Relaxed crystal structures

RbBeCl3 (C2/m), relaxed in r2SCAN+rVV10:
{"group": "C2/m", "cell": {"a": 10.805, "b": 8.804, "c": 5.246, "beta": 91.07}, "sites": [["Rb", "4i", 0.1771, 0, 0.725], ["Be", "4g", 0, 0.3435, 0], ["Cl", "4i", 0.398, 0, 0.2063], ["Cl", "8j", 0.1088, 0.2191, 0.2242]]}

Be2C (Fm-3m), relaxed in r2SCAN+rVV10:
{"group": "Fm-3m", "cell": {"a": 4.318}, "sites": [["C", "4a", 0, 0, 0], ["Be", "8c", 0.25, 0.25, 0.25]]}

Be3P2 (Ia-3), relaxed in r2SCAN+rVV10:
{"group": "Ia-3", "cell": {"a": 10.179}, "sites": [["P", "8b", 0.25, 0.25, 0.25], ["P", "24d", 0.9939, 0, 0.25], ["Be", "48e", 0.3795, 0.1306, 0.374]]}

BeB2 (P63/mmc), relaxed in r2SCAN+rVV10:
{"group": "P6_3/mmc", "cell": {"a": 2.998, "c": 4.99}, "sites": [["Be", "2b", 0, 0, 0.25], ["B", "4f", "1/3", "2/3", 0.0551]]}

BeB2 (Cmcm), relaxed in r2SCAN+rVV10:
{"group": "Cmcm", "cell": {"a": 2.967, "b": 6.054, "c": 5.117}, "sites": [["Be", "4c", 0, 0.9109, 0.25], ["B", "8f", 0, 0.2279, 0.0894]]}

Be3P2 (P42/nmc), relaxed in r2SCAN+rVV10:
{"group": "P4_2/nmc", "origin": 1, "cell": {"a": 7.173, "c": 10.224}, "sites": [["Be", "8g", 0, 0.24, 0.1206], ["Be", "8g", 0, 0.2595, 0.3801], ["Be", "8g", 0, 0.2487, 0.6305], ["P", "4c", 0, 0, 0.252], ["P", "4d", 0, 0.5, 0.2451], ["P", "8f", 0.2496, 0.2496, 0]]}
